Relaxed structures: Cmcm BaPdS2(110) on Fm-3m NaCl(110)

3 cells of BaPdS2(110) on 5 of NaCl(110), with [001] along [001]; the film is strained by +3.5% and −0.9% in the plane and −0.7% along its normal. The learned potential PET-MAD placed the film on the substrate, for up to three pairs of terminations. DFT then relaxed up to 6 Å on each side of the interface, with the rest of the substrate held and the rest of the film rigid, and the same atoms of each slab alone.

The interface (24 Ba, 50 Cl, 50 Na, 24 Pd and 48 S atoms), relaxed in r2SCAN+rVV10:
196
Lattice="0 5.5514 0 -19.6273 0 0 0 0 56" pbc="T T F"
Cl -17.66 0 7.387
Cl -13.734 0 7.387
Cl -9.809 0 7.387
Cl -5.883 0 7.387
Cl -1.958 0 7.387
Na -17.669 2.779 7.587
Na -13.744 2.779 7.587
Na -9.818 2.779 7.587
Na -5.893 2.779 7.587
Na -1.967 2.779 7.587
Na -19.621 0.002 9.306
Na -15.696 0.002 9.306
Na -11.77 0.002 9.306
Na -7.845 0.002 9.306
Na -3.919 0.002 9.306
Cl -15.703 2.776 9.4
Cl -11.778 2.776 9.4
Cl -7.852 2.776 9.4
Cl -3.927 2.776 9.4
Cl -0.001 2.776 9.4
Cl -17.663 0 11.326
Cl -13.738 0 11.326
Cl -9.813 0 11.326
Cl -5.887 0 11.326
Cl -1.962 0 11.326
Na -17.668 2.776 11.374
Na -13.742 2.776 11.374
Na -9.817 2.776 11.374
Na -5.891 2.776 11.374
Na -1.966 2.776 11.374
Na -15.702 0 13.309
Na -11.776 0 13.309
Na -7.851 0 13.309
Na -3.925 0 13.309
Na 0 0 13.309
Cl -15.702 2.776 13.309
Cl -11.776 2.776 13.309
Cl -7.851 2.776 13.309
Cl -3.925 2.776 13.309
Cl 0 2.776 13.309
Cl -17.665 0 15.271
Cl -13.739 0 15.271
Cl -9.814 0 15.271
Cl -5.888 0 15.271
Cl -1.963 0 15.271
Na -17.665 2.776 15.271
Na -13.739 2.776 15.271
Na -9.814 2.776 15.271
Na -5.888 2.776 15.271
Na -1.963 2.776 15.271
Na -15.702 0 17.234
Na -11.776 0 17.234
Na -7.851 0 17.234
Na -3.925 0 17.234
Na 0 0 17.234
Cl -15.702 2.776 17.234
Cl -11.776 2.776 17.234
Cl -7.851 2.776 17.234
Cl -3.925 2.776 17.234
Cl 0 2.776 17.234
Cl -17.665 0 19.197
Cl -13.739 0 19.197
Cl -9.814 0 19.197
Cl -5.888 0 19.197
Cl -1.963 0 19.197
Na -17.665 2.776 19.197
Na -13.739 2.776 19.197
Na -9.814 2.776 19.197
Na -5.888 2.776 19.197
Na -1.963 2.776 19.197
Cl -7.849 2.789 21.111
Na -11.788 5.547 21.138
Na -3.925 5.538 21.144
Na -7.836 0.016 21.16
Cl -19.622 2.775 21.171
Cl -15.709 2.776 21.157
Cl -11.802 2.773 21.205
Cl -3.897 2.765 21.195
Na -19.578 5.551 21.188
Na -15.753 5.55 21.208
Cl -1.93 0.037 23.14
Na -17.669 2.703 23.139
Na -9.77 2.758 23.104
Na -5.925 2.782 23.102
Cl -9.805 5.521 23.121
Cl -13.782 0.074 23.174
Na -1.876 2.816 23.198
Na -13.819 2.859 23.188
Cl -5.871 5.549 23.155
Cl -17.676 5.477 23.291
Na -11.775 0.242 24.845
Na -3.861 0.319 24.916
Cl -7.848 2.519 24.916
Cl -15.817 2.775 25.046
Cl -3.966 3.03 25.047
Cl -19.479 2.598 25.141
Cl -11.738 2.964 25.095
Na -7.863 5.324 25.178
Na -0.19 5.403 25.192
Na -15.498 0.067 25.356
S -1.298 4.073 27.735
Ba -17.553 3.585 27.769
S -14.347 4.005 27.76
S -7.805 4.04 27.802
Ba -10.965 3.777 28.012
Ba -4.444 3.802 28.019
S -16.284 1.016 28.723
S -9.74 1.102 28.791
S -3.217 1.116 28.76
Pd -14.509 2.5 29.566
Pd -7.961 2.55 29.62
Pd -1.409 2.567 29.555
Pd -1.433 5.356 29.633
Pd -14.507 5.291 29.652
Pd -7.965 5.342 29.686
S -19.294 3.924 30.394
S -12.787 3.864 30.474
S -6.236 3.918 30.501
S -1.497 1.243 31.544
Ba -17.809 1.139 31.613
S -14.61 1.19 31.559
S -8.059 1.227 31.597
Ba -11.271 1.143 31.662
Ba -4.712 1.159 31.666
Ba -14.087 3.949 33.311
Ba -7.545 3.949 33.311
Ba -1.002 3.949 33.311
S -17.331 3.944 33.399
S -10.788 3.944 33.399
S -4.246 3.944 33.399
S -19.129 1.191 34.539
S -12.586 1.191 34.539
S -6.044 1.191 34.539
Pd -17.349 2.556 35.314
Pd -10.807 2.556 35.314
Pd -4.264 2.556 35.314
Pd -17.35 5.332 35.318
Pd -10.808 5.332 35.318
Pd -4.265 5.332 35.318
S -15.57 3.927 36.088
S -9.027 3.927 36.088
S -2.485 3.927 36.088
S -17.372 1.174 37.235
S -10.83 1.174 37.235
S -4.287 1.174 37.235
Ba -14.069 1.166 37.32
Ba -7.527 1.166 37.32
Ba -0.984 1.166 37.32
Ba -16.866 3.949 38.99
Ba -10.324 3.949 38.99
Ba -3.782 3.949 38.99
S -13.568 3.944 39.078
S -7.025 3.944 39.078
S -0.483 3.944 39.078
S -15.366 1.191 40.218
S -8.823 1.191 40.218
S -2.281 1.191 40.218
Pd -13.586 2.556 40.993
Pd -7.044 2.556 40.993
Pd -0.501 2.556 40.993
Pd -13.587 5.332 40.996
Pd -7.045 5.332 40.996
Pd -0.502 5.332 40.996
S -18.349 3.927 41.766
S -11.807 3.927 41.766
S -5.264 3.927 41.766
S -13.609 1.174 42.914
S -7.067 1.174 42.914
S -0.524 1.174 42.914
Ba -16.848 1.166 42.999
Ba -10.306 1.166 42.999
Ba -3.763 1.166 42.999
Ba -13.149 3.943 44.636
Ba -6.607 3.943 44.636
Ba -0.064 3.943 44.636
S -16.361 3.946 44.738
S -9.819 3.946 44.738
S -3.276 3.946 44.738
S -18.204 1.17 45.867
S -11.662 1.17 45.867
S -5.12 1.17 45.867
Pd -16.454 2.561 46.702
Pd -9.911 2.561 46.702
Pd -3.369 2.561 46.702
Pd -16.459 5.328 46.706
Pd -9.916 5.328 46.706
Pd -3.374 5.328 46.706
S -14.657 3.947 47.521
S -8.115 3.947 47.521
S -1.572 3.947 47.521
Ba -13.452 1.166 48.352
Ba -6.91 1.166 48.352
Ba -0.367 1.166 48.352
S -16.614 1.172 48.587
S -10.071 1.172 48.587
S -3.529 1.172 48.587

The strained slab of Cmcm BaPdS2(110) alone (24 Ba, 24 Pd and 48 S atoms), relaxed in r2SCAN+rVV10:
96
Lattice="0 5.5514 0 -19.6273 0 0 0 0 34.56" pbc="T T F"
S -14.356 3.949 6.866
S -7.813 3.949 6.866
S -1.272 3.949 6.866
Ba -17.511 3.948 7.11
Ba -10.968 3.947 7.111
Ba -4.427 3.948 7.11
S -16.304 1.173 7.91
S -9.761 1.173 7.911
S -3.219 1.173 7.91
Pd -14.505 2.554 8.731
Pd -7.962 2.554 8.731
Pd -1.42 2.555 8.731
Pd -14.506 5.342 8.732
Pd -7.963 5.342 8.733
Pd -1.421 5.342 8.732
S -19.307 3.949 9.572
S -12.765 3.949 9.572
S -6.222 3.949 9.572
S -14.59 1.173 10.684
S -8.047 1.174 10.684
S -1.504 1.174 10.684
Ba -17.805 1.172 10.79
Ba -11.262 1.172 10.791
Ba -4.719 1.173 10.791
Ba -14.103 3.953 12.435
Ba -7.561 3.953 12.435
Ba -1.019 3.953 12.435
S -17.347 3.947 12.523
S -10.805 3.947 12.523
S -4.262 3.947 12.523
S -19.145 1.194 13.663
S -12.602 1.194 13.663
S -6.06 1.194 13.663
Pd -17.366 2.559 14.439
Pd -10.823 2.559 14.439
Pd -4.281 2.559 14.439
Pd -17.367 5.336 14.442
Pd -10.824 5.336 14.442
Pd -4.282 5.336 14.442
S -15.586 3.93 15.212
S -9.044 3.93 15.212
S -2.501 3.93 15.212
S -17.389 1.177 16.359
Ba -14.085 1.169 16.444
S -10.846 1.177 16.359
Ba -7.543 1.169 16.444
S -4.304 1.177 16.359
Ba -1 1.169 16.444
Ba -16.883 3.953 18.114
Ba -10.34 3.953 18.114
Ba -3.798 3.953 18.114
S -13.584 3.947 18.202
S -7.042 3.947 18.202
S -0.499 3.947 18.202
S -15.382 1.194 19.342
S -8.839 1.194 19.342
S -2.297 1.194 19.342
Pd -13.602 2.559 20.117
Pd -7.06 2.559 20.117
Pd -0.518 2.559 20.117
Pd -13.604 5.336 20.121
Pd -7.061 5.336 20.121
Pd -0.519 5.336 20.121
S -18.366 3.93 20.891
S -11.823 3.93 20.891
S -5.281 3.93 20.891
S -13.626 1.177 22.038
S -7.083 1.177 22.038
S -0.541 1.177 22.038
Ba -16.865 1.169 22.123
Ba -10.322 1.169 22.123
Ba -3.78 1.169 22.123
Ba -13.166 3.946 23.761
Ba -6.623 3.946 23.761
Ba -0.081 3.946 23.761
S -16.378 3.949 23.862
S -9.835 3.949 23.862
S -3.293 3.949 23.862
S -18.221 1.173 24.992
S -11.678 1.173 24.992
S -5.136 1.173 24.992
Pd -16.47 2.564 25.827
Pd -9.928 2.564 25.827
Pd -3.385 2.564 25.827
Pd -16.475 5.331 25.831
Pd -9.933 5.331 25.831
Pd -3.39 5.331 25.831
S -14.674 3.95 26.645
S -8.131 3.95 26.645
S -1.589 3.95 26.645
Ba -13.468 1.169 27.476
Ba -6.926 1.169 27.476
Ba -0.384 1.169 27.476
S -16.63 1.175 27.712
S -10.088 1.175 27.712
S -3.545 1.175 27.712
